Relaxed crystal structures

Si2C3H6 (Fd-3m), relaxed in HSE06:
{"group": "Fd-3m", "origin": 1, "cell": {"a": 14.341}, "sites": [["Si", "32e", 0.0774, 0.0774, 0.0774], ["C", "48f", 0.1505, 0, 0], ["H", "96g", 0.0433, 0.0433, 0.8038]]}

Li6C3Br2 (I4/mmm), relaxed in HSE06:
{"group": "I4/mmm", "cell": {"a": 4.155, "c": 19.436}, "sites": [["C", "2a", 0, 0, 0], ["C", "4e", 0, 0, 0.0684], ["Li", "8g", 0, 0.5, 0.0833], ["Li", "4e", 0, 0, 0.1754], ["Br", "4e", 0, 0, 0.315]]}

Mg6Ge2C3 (C2/m), relaxed in HSE06:
{"group": "C2/m", "cell": {"a": 6.141, "b": 6.145, "c": 11.092, "beta": 103.98}, "sites": [["Mg", "4g", 0, 0.2498, 0], ["Mg", "8j", 0.1305, 0.251, 0.2976], ["Ge", "4i", 0.3155, 0, 0.1494], ["C", "2c", 0, 0, 0.5], ["C", "4i", 0.0862, 0, 0.6216]]}

K2(CO2)(C2O4) (C2/c), relaxed in HSE06:
{"group": "C2/c", "cell": {"a": 10.208, "b": 8.111, "c": 10.116, "beta": 101.84}, "sites": [["K", "8f", 0.1353, 0.905, 0.1292], ["C", "8f", 0.2822, 0.2775, 0.0741], ["O", "8f", 0.2441, 0.2041, 0.1681], ["O", "8f", 0.3667, 0.3914, 0.0878], ["C", "4e", 0, 0.3262, 0.25], ["O", "8f", 0.0615, 0.3275, 0.3595]]}

Ca6C3N2 (Ibca), relaxed in HSE06:
{"group": "Ibca", "cell": {"a": 11.286, "b": 12.17, "c": 12.327}, "sites": [["Ca", "16f", 0.4192, 0.1354, 0.4019], ["Ca", "16f", 0.3772, 0.3944, 0.1476], ["Ca", "16f", 0.1534, 0.3846, 0.3905], ["C", "16f", 0.2863, 0.2447, 0.2877], ["C", "8c", 0.9655, 0, 0.25], ["N", "8d", 0.25, 0.9681, 0], ["N", "8e", 0, 0.25, 0.9544]]}

Ca2C (Fm-3m), relaxed in HSE06:
{"group": "Fm-3m", "cell": {"a": 6.27}, "sites": [["C", "4a", 0, 0, 0], ["Ca", "8c", 0.25, 0.25, 0.25]]}

Na2(CO2)(C2O4) (C2/c), relaxed in PBEsol:
{"group": "C2/c", "cell": {"a": 9.554, "b": 7.271, "c": 9.323, "beta": 103.61}, "sites": [["Na", "8f", 0.1295, 0.9384, 0.1436], ["C", "8f", 0.2895, 0.2864, 0.078], ["O", "8f", 0.2575, 0.2138, 0.1886], ["O", "8f", 0.3799, 0.4146, 0.0831], ["C", "4e", 0, 0.3662, 0.25], ["O", "8f", 0.06, 0.367, 0.3745]]}

Mg6Ge2C3 (Immm), relaxed in HSE06:
{"group": "Immm", "cell": {"a": 4.366, "b": 7.22, "c": 12.795}, "sites": [["Mg", "4g", 0, 0.2064, 0], ["Mg", "8l", 0, 0.2777, 0.3347], ["Ge", "4i", 0, 0, 0.1852], ["C", "2c", 0.5, 0.5, 0], ["C", "4h", 0, 0.1825, 0.5]]}

Li6C3Cl2 (C2/m), relaxed in PBEsol:
{"group": "C2/m", "cell": {"a": 14, "b": 4.001, "c": 5.813, "beta": 96.41}, "sites": [["Li", "4i", 0.0911, 0, 0.5581], ["Li", "4i", 0.1585, 0, 0.0602], ["Li", "4i", 0.4976, 0, 0.7695], ["C", "2a", 0, 0, 0], ["C", "4i", 0.0313, 0, 0.2254], ["Cl", "4i", 0.3229, 0, 0.2209]]}

Li6C3Cl2 (P21/c), relaxed in HSE06:
{"group": "P2_1/c", "cell": {"a": 6.696, "b": 3.789, "c": 11.195, "beta": 92.08}, "sites": [["Li", "4e", 0.0469, 0.144, 0.3104], ["Li", "4e", 0.1998, 0.5912, 0.0131], ["Li", "4e", 0.3678, 0.1355, 0.1627], ["C", "2a", 0, 0, 0], ["C", "4e", 0.0629, 0.1344, 0.1046], ["Cl", "4e", 0.423, 0.1454, 0.3696]]}

Li6C3Br2 (P21/c), relaxed in HSE06:
{"group": "P2_1/c", "cell": {"a": 7.103, "b": 3.853, "c": 11.322, "beta": 91.99}, "sites": [["Li", "4e", 0.0406, 0.1506, 0.3099], ["Li", "4e", 0.1845, 0.5976, 0.0095], ["Li", "4e", 0.3523, 0.1543, 0.1553], ["C", "2a", 0, 0, 0], ["C", "4e", 0.0595, 0.1395, 0.1024], ["Br", "4e", 0.4121, 0.1767, 0.3717]]}

Li6C3Cl2 (P21/c), relaxed in HSE06:
{"group": "P2_1/c", "cell": {"a": 9.538, "b": 6.147, "c": 6.024, "beta": 119.79}, "sites": [["C", "2a", 0, 0, 0], ["C", "4e", 0.1201, 0.9615, 0.9544], ["Li", "4e", 0.0974, 0.2256, 0.2988], ["Li", "4e", 0.1937, 0.6917, 0.2232], ["Li", "4e", 0.358, 0.0704, 0.2064], ["Cl", "4e", 0.3682, 0.4514, 0.1317]]}

Li6C3Cl2 (Pbca), relaxed in HSE06:
{"group": "Pbca", "cell": {"a": 16.449, "b": 6.163, "c": 6.027}, "sites": [["C", "4a", 0, 0, 0], ["C", "8c", 0.0601, 0.959, 0.8594], ["Li", "8c", 0.0484, 0.2278, 0.2239], ["Li", "8c", 0.097, 0.6885, 0.0679], ["Li", "8c", 0.1798, 0.0676, 0.9275], ["Cl", "8c", 0.185, 0.4482, 0.8392]]}

Li6C3Cl2 (Pbca), relaxed in HSE06:
{"group": "Pbca", "cell": {"a": 5.576, "b": 16.041, "c": 6.462}, "sites": [["Li", "8c", 0.0012, 0.0365, 0.3232], ["Li", "8c", 0.1767, 0.5923, 0.6673], ["Li", "8c", 0.2266, 0.1727, 0.0613], ["C", "4a", 0, 0, 0], ["C", "8c", 0.1867, 0.0467, 0.9501], ["Cl", "8c", 0.1598, 0.1873, 0.4283]]}
